Relaxed surfaces of Sm2RhGe3 (P63/mmc)

Miller indices refer to the conventional cell with roughly a = 8.4 Å, c = 8.3 Å. A slab's termination, or an adsorbate's site, needn't be the most stable one. Unless it was free, the lattice is the bulk crystal's, which may come from another functional.

A (10-11) slab (24 Ge, 8 Rh and 16 Sm atoms), relaxed in r2SCAN:
48
Lattice="8.4439 0 0 4.222 10.949 0 0 0 24.5718" pbc="T T F"
Ge 8.444 10.847 7.735
Ge 2.145 5.373 7.793
Ge 6.299 5.373 7.793
Sm 8.444 7.491 8.246
Sm 2.184 2.147 8.264
Sm 6.26 2.147 8.264
Sm 4.222 7.493 8.285
Ge 6.318 9.83 8.362
Ge 10.569 9.83 8.362
Rh 8.444 0.076 8.456
Ge 8.444 4.39 8.579
Rh 4.222 4.453 8.716
Rh 8.444 2.534 10.175
Ge 4.222 2.742 10.427
Ge 6.339 8.339 10.468
Ge 10.549 8.339 10.468
Sm 2.084 5.121 10.943
Sm 6.36 5.121 10.943
Sm 8.444 10.566 10.932
Sm 4.222 10.471 11.053
Rh 4.222 7.354 11.229
Ge 8.444 7.348 11.344
Ge 2.058 2.055 11.396
Ge 6.386 2.055 11.396
Ge 2.058 0.307 13.176
Ge 6.386 0.307 13.176
Ge 4.222 5.963 13.228
Rh 8.444 5.957 13.343
Sm 8.444 2.84 13.519
Sm 4.222 2.745 13.639
Sm 6.306 8.19 13.629
Sm 10.582 8.19 13.629
Ge 2.117 4.972 14.104
Ge 6.327 4.972 14.104
Ge 8.444 10.569 14.145
Rh 4.222 10.777 14.397
Rh 8.444 8.858 15.855
Ge 4.222 8.921 15.993
Rh 8.444 2.286 16.116
Ge 2.096 3.481 16.21
Ge 6.348 3.481 16.21
Sm 2.184 0.215 16.308
Sm 6.26 0.215 16.308
Sm 4.222 5.82 16.326
Sm 8.444 5.818 16.287
Ge 4.222 2.464 16.837
Ge 6.367 7.938 16.779
Ge 10.521 7.938 16.779

A (11-22) slab (48 Ge, 16 Rh and 32 Sm atoms), relaxed in r2SCAN:
96
Lattice="11.7348 0 0 0 14.6253 0 0 0 27.2916" pbc="T T F"
Ge 6.139 9.704 7.833
Ge 0.272 12.234 7.833
Sm 8.883 10.894 7.956
Sm 3.016 11.044 7.956
Rh 0.288 9.883 8.45
Rh 6.156 12.055 8.45
Ge 10.19 8.422 9.079
Ge 4.322 13.516 9.079
Ge 4.465 1.3 9.244
Ge 10.333 6.013 9.244
Ge 4.356 8.526 9.157
Ge 10.223 13.412 9.157
Sm 1.385 0.004 9.309
Ge 10.377 1.257 9.298
Ge 4.509 6.056 9.298
Sm 7.252 7.308 9.309
Sm 7.343 0.049 9.369
Sm 1.476 7.264 9.369
Ge 2.743 2.565 10.445
Ge 8.611 4.747 10.445
Rh 2.627 9.765 10.452
Rh 8.495 12.173 10.452
Sm 11.59 3.617 10.694
Sm 5.722 3.696 10.694
Rh 8.808 2.345 10.839
Rh 2.941 4.968 10.839
Ge 8.78 9.743 10.784
Sm 5.681 10.861 10.839
Sm 11.548 11.077 10.839
Ge 2.913 12.195 10.784
Ge 7.101 1.21 12.104
Ge 1.233 6.102 12.104
Sm 4.225 0.006 12.196
Ge 1.398 1.271 12.207
Ge 7.265 6.042 12.207
Sm 10.092 7.307 12.196
Sm 4.248 7.403 12.185
Ge 7.122 8.522 12.181
Ge 1.421 8.582 12.22
Ge 1.254 13.416 12.181
Ge 7.288 13.356 12.22
Sm 10.115 14.534 12.185
Rh 11.371 2.442 13.42
Rh 5.504 4.871 13.42
Sm 8.557 3.649 13.621
Sm 2.689 3.664 13.621
Ge 11.484 9.777 13.604
Ge 5.617 12.161 13.604
Ge 5.701 2.464 13.687
Ge 11.568 4.848 13.687
Sm 2.761 10.976 13.671
Sm 8.629 10.962 13.671
Rh 5.814 9.754 13.872
Rh 11.681 12.184 13.872
Sm 1.202 0.091 15.106
Ge 10.063 1.209 15.111
Ge 4.03 1.27 15.071
Ge 9.897 6.043 15.071
Ge 4.196 6.103 15.111
Sm 7.07 7.222 15.106
Sm 1.225 7.319 15.096
Ge 4.052 8.584 15.084
Ge 9.92 13.354 15.084
Sm 7.093 14.619 15.096
Ge 10.084 8.523 15.188
Ge 4.217 13.415 15.188
Ge 8.405 2.43 16.508
Sm 11.505 3.548 16.452
Sm 5.637 3.764 16.452
Ge 2.538 4.882 16.508
Rh 8.377 9.658 16.453
Rh 2.509 12.28 16.453
Sm 5.595 10.93 16.597
Sm 11.463 11.008 16.597
Rh 2.823 2.452 16.84
Rh 8.69 4.861 16.84
Ge 2.707 9.878 16.846
Ge 8.574 12.06 16.846
Sm 9.842 7.361 17.923
Sm 3.975 14.577 17.923
Sm 4.065 7.317 17.983
Ge 0.985 8.613 18.048
Ge 6.809 8.57 17.994
Ge 6.852 13.325 18.048
Ge 0.941 13.368 17.994
Sm 9.933 14.621 17.983
Ge 1.094 1.213 18.135
Ge 6.962 6.1 18.135
Ge 6.995 1.11 18.212
Ge 1.128 6.203 18.212
Rh 5.162 2.57 18.842
Rh 11.029 4.742 18.842
Sm 8.302 3.581 19.336
Sm 2.435 3.731 19.336
Ge 11.046 2.391 19.458
Ge 5.179 4.921 19.458

A (11-21) slab (36 Ge, 12 Rh and 24 Sm atoms), relaxed in r2SCAN:
72
Lattice="11.7348 0 0 2.6209 11.4384 0 0 0 26.7522" pbc="T T F"
Ge 11.427 7.554 7.852
Ge 10.07 9.473 7.92
Ge 6.151 10.31 7.91
Rh 6.066 7.957 8.325
Sm 1.397 1.027 8.849
Sm 8.526 6.857 8.761
Sm 2.553 6.862 8.915
Sm 7.285 0.881 9.038
Ge 1.428 4.056 9.431
Ge 5.49 5.875 9.382
Rh 8.146 9.762 9.376
Ge 10.279 0.457 9.535
Ge 4.358 0.62 9.536
Ge 7.197 4.067 9.477
Ge 2.723 9.954 9.643
Rh 11.613 5.987 9.717
Sm 10.184 3.358 10.531
Sm 4.228 3.364 10.603
Sm 11.501 9.159 10.619
Sm 5.41 9.131 10.762
Ge 9.932 6.392 11.415
Rh 2.558 8.234 11.417
Ge 8.552 8.453 11.439
Rh 8.777 0.781 11.534
Ge 7.222 2.645 11.519
Ge 1.327 2.672 11.523
Ge 4.214 6.436 11.53
Ge 2.83 0.689 11.555
Sm 7.045 5.63 12.436
Sm 12.93 5.607 12.412
Sm 14.305 11.333 12.428
Sm 8.393 11.363 12.388
Rh 11.354 2.866 13.239
Ge 11.305 10.594 13.336
Ge 5.672 2.932 13.416
Ge 4.059 4.826 13.374
Ge 10.007 4.869 13.387
Ge 6.969 8.657 13.365
Ge 12.918 8.701 13.378
Rh 5.622 10.661 13.513
Sm 2.671 2.194 14.325
Sm 4.046 7.92 14.34
Sm 9.931 7.896 14.316
Sm 8.583 2.164 14.364
Rh 5.578 1.308 15.218
Ge 11.526 1.399 15.197
Ge 12.763 7.091 15.222
Ge 3.914 10.855 15.229
Ge 9.755 10.882 15.233
Ge 8.425 5.073 15.313
Rh 2.683 5.293 15.335
Ge 7.044 7.135 15.337
Sm 11.567 4.396 15.99
Sm 5.475 4.368 16.133
Sm 12.749 10.163 16.149
Sm 6.792 10.168 16.221
Rh 5.364 7.54 17.036
Ge 2.519 3.573 17.109
Ge 9.998 1.469 17.216
Ge 4.077 1.631 17.217
Ge 3.814 9.471 17.321
Ge 9.78 9.459 17.275
Rh 8.831 3.765 17.376
Ge 11.487 7.652 17.371
Sm 7.071 1.207 17.714
Sm 2.688 6.664 17.838
Sm 1.223 1.061 17.904
Sm 8.45 6.67 17.991
Rh 10.911 5.57 18.428
Ge 10.825 3.217 18.842
Ge 6.907 4.054 18.833
Ge 5.55 5.973 18.9

A (10-12) slab (36 Ge, 12 Rh and 24 Sm atoms), relaxed in r2SCAN:
72
Lattice="8.4439 0 0 0 16.7423 0 0 0 26.18" pbc="T T F"
Sm 6.338 0.055 8.025
Sm 2.169 8.44 8.03
Ge 6.397 3.055 8.436
Ge 2.178 11.457 8.411
Ge 2.198 3.054 8.477
Ge 6.423 11.482 8.501
Ge 0.095 1.819 8.877
Ge 4.323 10.233 8.885
Rh 4.319 1.923 9.042
Rh 0.109 10.273 8.954
Sm 0.018 4.843 9.567
Sm 4.25 4.819 9.618
Sm 0.042 13.196 9.628
Sm 4.223 13.248 9.591
Ge 4.116 16.395 9.901
Ge 8.374 8.064 9.951
Rh 8.314 16.375 9.996
Rh 4.109 8.077 10.091
Ge 6.259 6.967 10.425
Ge 2.015 15.385 10.575
Ge 2.056 6.986 10.685
Ge 6.269 15.412 10.786
Sm 6.335 10.056 11.237
Sm 2.08 1.691 11.266
Sm 6.335 1.761 11.338
Sm 2.076 10.152 11.314
Ge 6.338 13.166 11.825
Ge 2.108 4.864 11.938
Ge 2.098 13.282 11.932
Ge 6.328 4.987 12.009
Rh 4.236 3.796 12.385
Ge 8.422 3.746 12.457
Ge 4.21 12.176 12.582
Rh 8.438 12.284 12.61
Sm 4.202 6.927 13.083
Sm 8.416 6.938 13.079
Sm 4.194 15.315 13.101
Sm 8.424 15.326 13.097
Rh 4.216 9.97 13.57
Ge 8.432 10.077 13.598
Ge 4.2 1.766 13.723
Rh 0.014 1.715 13.795
Ge 2.106 0.524 14.171
Ge 6.33 0.647 14.242
Ge 6.32 8.971 14.248
Ge 2.116 9.087 14.355
Sm 2.113 3.75 14.842
Sm 6.302 3.82 14.914
Sm 6.298 12.101 14.866
Sm 2.113 12.197 14.943
Ge 2.047 6.841 15.394
Ge 6.278 15.267 15.495
Ge 6.237 6.868 15.605
Ge 2.037 15.286 15.755
Rh 8.331 14.176 16.089
Rh 4.092 5.878 16.184
Ge 4.152 14.19 16.229
Ge 8.338 5.859 16.279
Sm 0.028 0.692 16.562
Sm 4.24 0.668 16.613
Sm 0.001 9.005 16.589
Sm 4.264 9.057 16.552
Rh 0.097 3.588 17.138
Rh 4.33 11.981 17.226
Ge 4.317 3.692 17.303
Ge 0.101 12.02 17.295
Ge 2.175 2.456 17.744
Ge 6.42 2.457 17.703
Ge 2.201 10.771 17.679
Ge 6.4 10.797 17.769
Sm 2.116 5.456 18.155
Sm 6.391 13.813 18.15
